Relaxed surfaces of TlMg (R-3m)

Miller indices refer to the conventional cell with roughly a = 3.4 Å, c = 145.2 Å. A slab's termination, or an adsorbate's site, needn't be the most stable one. Unless it was free, the lattice is the bulk crystal's, which may come from another functional.

A (0001) slab (10 Mg and 10 Tl atoms), relaxed in RPBE:
20
Lattice="3.5088 0 0 -1.7544 3.0387 0 0 0 62.2727" pbc="T T F"
Tl 0 0 7.263
Mg 1.754 1.013 9.933
Tl 0 2.026 12.423
Mg 0 0 14.94
Tl 1.754 1.013 17.408
Mg 0 2.026 19.891
Tl 0 0 22.38
Mg 1.754 1.013 24.873
Tl 0 2.026 27.371
Mg 0 0 29.893
Mg 1.754 1.013 32.38
Tl 0 2.026 34.902
Mg 0 0 37.399
Tl 1.754 1.013 39.893
Mg 0 2.026 42.382
Tl 0 0 44.864
Mg 1.754 1.013 47.333
Tl 0 2.026 49.85
Mg 0 0 52.339
Tl 1.754 1.013 55.01

A (0001) slab with Cl added as an adsorbate (1 Cl, 30 Mg and 30 Tl atoms), relaxed in RPBE with the first 54 atoms held:
61
Lattice="0 6.0774 0 -5.2632 3.0387 0 0 0 62.2727" pbc="T T F"
Tl 0 0 6.013
Tl -1.754 3.039 6.013
Tl -3.509 6.077 6.013
Mg -1.754 1.013 8.683
Mg -3.509 4.052 8.683
Mg 0 4.052 8.683
Tl -3.509 2.026 11.173
Tl 0 2.026 11.173
Tl -1.754 5.064 11.173
Mg 0 0 13.69
Mg -1.754 3.039 13.69
Mg -3.509 6.077 13.69
Tl -1.754 1.013 16.158
Tl -3.509 4.052 16.158
Tl 0 4.052 16.158
Mg -3.509 2.026 18.641
Mg 0 2.026 18.641
Mg -1.754 5.064 18.641
Tl 0 0 21.13
Tl -1.754 3.039 21.13
Tl -3.509 6.077 21.13
Mg -1.754 1.013 23.623
Mg -3.509 4.052 23.623
Mg 0 4.052 23.623
Tl -3.509 2.026 26.121
Tl 0 2.026 26.121
Tl -1.754 5.064 26.121
Mg 0 0 28.643
Mg -1.754 3.039 28.643
Mg -3.509 6.077 28.643
Mg -1.754 1.013 31.13
Mg -3.509 4.052 31.13
Mg 0 4.052 31.13
Tl -3.509 2.026 33.652
Tl 0 2.026 33.652
Tl -1.754 5.064 33.652
Mg 0 0 36.149
Mg -1.754 3.039 36.149
Mg -3.509 6.077 36.149
Tl -1.754 1.013 38.643
Tl -3.509 4.052 38.643
Tl 0 4.052 38.643
Mg -3.509 2.026 41.132
Mg 0 2.026 41.132
Mg -1.754 5.064 41.132
Tl 0 0 43.614
Tl -1.754 3.039 43.614
Tl -3.509 6.077 43.614
Mg -1.754 1.013 46.083
Mg -3.509 4.052 46.083
Mg 0 4.052 46.083
Tl -3.509 2.026 48.6
Tl 0 2.026 48.6
Tl -1.754 5.064 48.6
Mg -5.248 3.03 51.176
Mg -1.769 3.03 51.176
Mg -3.509 6.095 51.176
Tl -1.728 0.998 53.845
Tl -0.026 4.037 53.845
Tl -3.509 4.082 53.845
Cl -3.509 2.026 55.993

A (0001) slab with Cl added as an adsorbate (1 Cl, 30 Mg and 30 Tl atoms), relaxed in RPBE with the first 54 atoms held:
61
Lattice="0 6.0774 0 -5.2632 3.0387 0 0 0 62.2727" pbc="T T F"
Tl 0 0 6.013
Tl -1.754 3.039 6.013
Tl -3.509 6.077 6.013
Mg -1.754 1.013 8.683
Mg -3.509 4.052 8.683
Mg 0 4.052 8.683
Tl -3.509 2.026 11.173
Tl 0 2.026 11.173
Tl -1.754 5.064 11.173
Mg 0 0 13.69
Mg -1.754 3.039 13.69
Mg -3.509 6.077 13.69
Tl -1.754 1.013 16.158
Tl -3.509 4.052 16.158
Tl 0 4.052 16.158
Mg -3.509 2.026 18.641
Mg 0 2.026 18.641
Mg -1.754 5.064 18.641
Tl 0 0 21.13
Tl -1.754 3.039 21.13
Tl -3.509 6.077 21.13
Mg -1.754 1.013 23.623
Mg -3.509 4.052 23.623
Mg 0 4.052 23.623
Tl -3.509 2.026 26.121
Tl 0 2.026 26.121
Tl -1.754 5.064 26.121
Mg 0 0 28.643
Mg -1.754 3.039 28.643
Mg -3.509 6.077 28.643
Mg -1.754 1.013 31.13
Mg -3.509 4.052 31.13
Mg 0 4.052 31.13
Tl -3.509 2.026 33.652
Tl 0 2.026 33.652
Tl -1.754 5.064 33.652
Mg 0 0 36.149
Mg -1.754 3.039 36.149
Mg -3.509 6.077 36.149
Tl -1.754 1.013 38.643
Tl -3.509 4.052 38.643
Tl 0 4.052 38.643
Mg -3.509 2.026 41.132
Mg 0 2.026 41.132
Mg -1.754 5.064 41.132
Tl 0 0 43.614
Tl -1.754 3.039 43.614
Tl -3.509 6.077 43.614
Mg -1.754 1.013 46.083
Mg -3.509 4.052 46.083
Mg 0 4.052 46.083
Tl -3.509 2.026 48.6
Tl 0 2.026 48.6
Tl -1.754 5.064 48.6
Mg -1.754 3.039 51.177
Mg -3.51 6.078 51.177
Mg 0 0 51.263
Tl -1.789 1.035 53.897
Tl 0 4.016 53.901
Tl -3.474 4.074 53.897
Cl 0 0.022 56.067

A (0001) slab with Cl added as an adsorbate (1 Cl, 30 Mg and 30 Tl atoms), relaxed in RPBE with the first 54 atoms held:
61
Lattice="0 6.0774 0 -5.2632 3.0387 0 0 0 62.2727" pbc="T T F"
Tl 0 0 6.013
Tl -1.754 3.039 6.013
Tl -3.509 6.077 6.013
Mg -1.754 1.013 8.683
Mg -3.509 4.052 8.683
Mg 0 4.052 8.683
Tl -3.509 2.026 11.173
Tl 0 2.026 11.173
Tl -1.754 5.064 11.173
Mg 0 0 13.69
Mg -1.754 3.039 13.69
Mg -3.509 6.077 13.69
Tl -1.754 1.013 16.158
Tl -3.509 4.052 16.158
Tl 0 4.052 16.158
Mg -3.509 2.026 18.641
Mg 0 2.026 18.641
Mg -1.754 5.064 18.641
Tl 0 0 21.13
Tl -1.754 3.039 21.13
Tl -3.509 6.077 21.13
Mg -1.754 1.013 23.623
Mg -3.509 4.052 23.623
Mg 0 4.052 23.623
Tl -3.509 2.026 26.121
Tl 0 2.026 26.121
Tl -1.754 5.064 26.121
Mg 0 0 28.643
Mg -1.754 3.039 28.643
Mg -3.509 6.077 28.643
Mg -1.754 1.013 31.13
Mg -3.509 4.052 31.13
Mg 0 4.052 31.13
Tl -3.509 2.026 33.652
Tl 0 2.026 33.652
Tl -1.754 5.064 33.652
Mg 0 0 36.149
Mg -1.754 3.039 36.149
Mg -3.509 6.077 36.149
Tl -1.754 1.013 38.643
Tl -3.509 4.052 38.643
Tl 0 4.052 38.643
Mg -3.509 2.026 41.132
Mg 0 2.026 41.132
Mg -1.754 5.064 41.132
Tl 0 0 43.614
Tl -1.754 3.039 43.614
Tl -3.509 6.077 43.614
Mg -1.754 1.013 46.083
Mg -3.509 4.052 46.083
Mg 0 4.052 46.083
Tl -3.509 2.026 48.6
Tl 0 2.026 48.6
Tl -1.754 5.064 48.6
Mg -1.582 2.939 51.204
Mg -0.172 5.978 51.204
Mg -3.509 6.276 51.204
Tl -3.509 4.052 53.333
Tl -1.754 1.013 54.104
Tl 0 4.052 54.104
Cl -3.509 4.052 55.969

A (0001) slab (30 Mg and 30 Tl atoms), relaxed in RPBE with the first 54 atoms held:
60
Lattice="0 6.0774 0 -5.2632 3.0387 0 0 0 62.2727" pbc="T T F"
Tl 0 0 6.013
Tl -1.754 3.039 6.013
Tl -3.509 6.077 6.013
Mg -1.754 1.013 8.683
Mg -3.509 4.052 8.683
Mg 0 4.052 8.683
Tl -3.509 2.026 11.173
Tl 0 2.026 11.173
Tl -1.754 5.064 11.173
Mg 0 0 13.69
Mg -1.754 3.039 13.69
Mg -3.509 6.077 13.69
Tl -1.754 1.013 16.158
Tl -3.509 4.052 16.158
Tl 0 4.052 16.158
Mg -3.509 2.026 18.641
Mg 0 2.026 18.641
Mg -1.754 5.064 18.641
Tl 0 0 21.13
Tl -1.754 3.039 21.13
Tl -3.509 6.077 21.13
Mg -1.754 1.013 23.623
Mg -3.509 4.052 23.623
Mg 0 4.052 23.623
Tl -3.509 2.026 26.121
Tl 0 2.026 26.121
Tl -1.754 5.064 26.121
Mg 0 0 28.643
Mg -1.754 3.039 28.643
Mg -3.509 6.077 28.643
Mg -1.754 1.013 31.13
Mg -3.509 4.052 31.13
Mg 0 4.052 31.13
Tl -3.509 2.026 33.652
Tl 0 2.026 33.652
Tl -1.754 5.064 33.652
Mg 0 0 36.149
Mg -1.754 3.039 36.149
Mg -3.509 6.077 36.149
Tl -1.754 1.013 38.643
Tl -3.509 4.052 38.643
Tl 0 4.052 38.643
Mg -3.509 2.026 41.132
Mg 0 2.026 41.132
Mg -1.754 5.064 41.132
Tl 0 0 43.614
Tl -1.754 3.039 43.614
Tl -3.509 6.077 43.614
Mg -1.754 1.013 46.083
Mg -3.509 4.052 46.083
Mg 0 4.052 46.083
Tl -3.509 2.026 48.6
Tl 0 2.026 48.6
Tl -1.754 5.064 48.6
Mg -5.259 3.036 51.191
Mg -1.759 3.036 51.191
Mg -3.509 6.082 51.191
Tl -1.754 1.013 53.773
Tl -3.509 4.052 53.773
Tl -0.001 4.051 53.773
